Relaxed point defects in AgTaCs2TeS3 (Cc)

Each is one defect in a periodic cell, named by the atoms that it adds and removes. Nearby atoms may have rearranged, and its site needn't be the most stable one. Unless it was free, the lattice is the bulk crystal's, which may come from another functional.

One Ag vacancy (Ag7Cs16S24Ta8Te8, net moment 1 μB), relaxed in r2SCAN+rVV10:
63
Lattice="12.0847 0 -0.5523 -13.5921 0 13.1304 24.1693 -14.462 -1.1047" pbc="T T T"
Cs 25.306 -9.08 0.3
S 31.649 -14.168 0.518
Cs 19.354 -8.942 0.566
S 27.923 -11.471 0.731
S 21.884 -11.31 0.81
Cs 10.535 -1.622 0.986
Cs 4.621 -1.804 1.171
S 16.288 -7.081 1.252
S 12.856 -4.33 1.279
S 10.315 -7.003 1.466
S 6.836 -4.528 1.468
S 1.574 -0.012 1.719
Ag 29.886 -12.781 1.795
Ta 26.856 -13.072 1.942
Ta 20.892 -12.7 2.23
Ta 17.718 -5.727 2.417
Ag 14.702 -5.561 2.538
Ta 11.686 -5.652 2.695
Ag 8.655 -5.651 2.849
S 28.318 -14.271 3.215
S 22.515 -13.857 3.362
Te 24.989 -11.97 3.522
S 13.065 -6.993 3.929
Te 19.447 -11.301 3.977
Cs 16.167 -9.093 4.32
S 6.979 -7.045 4.253
Te 10.33 -4.078 4.356
Cs 10.225 -8.927 4.587
Te 4.371 -4.017 4.557
Cs 7.381 -1.583 4.764
Cs 1.255 -1.771 4.994
Cs 21.734 -12.686 6.705
Cs 15.58 -12.679 6.967
Cs 12.59 -5.417 7.159
S 18.111 -10.179 7.274
S 15.607 -7.459 7.421
Cs 6.503 -5.383 7.432
S 12.117 -10.092 7.455
S 9.555 -7.419 7.705
S 3.079 -2.961 8.006
S 0.518 -0.283 8.113
S -2.998 -2.934 8.312
S -5.511 -0.213 8.431
Ag 13.942 -8.861 8.737
Ta 10.934 -8.793 8.903
Ag 7.895 -8.871 8.972
Ta 4.884 -8.807 9.224
Ta 1.904 -1.585 9.381
Ag -1.13 -1.656 9.488
Ag -7.171 -1.634 9.733
Ta -4.145 -1.543 9.693
S 12.298 -7.481 10.173
Te 15.601 -10.323 10.373
S 6.283 -7.465 10.422
Cs 18.562 -12.694 10.484
Te 9.584 -10.383 10.537
Cs 12.539 -12.734 10.749
S -2.743 -0.179 10.862
Te 0.566 -3.085 11.115
S -8.808 -0.187 11.1
Cs 3.4 -5.586 11.199
Cs -2.614 -5.493 11.447
Te -5.504 -3.027 11.429
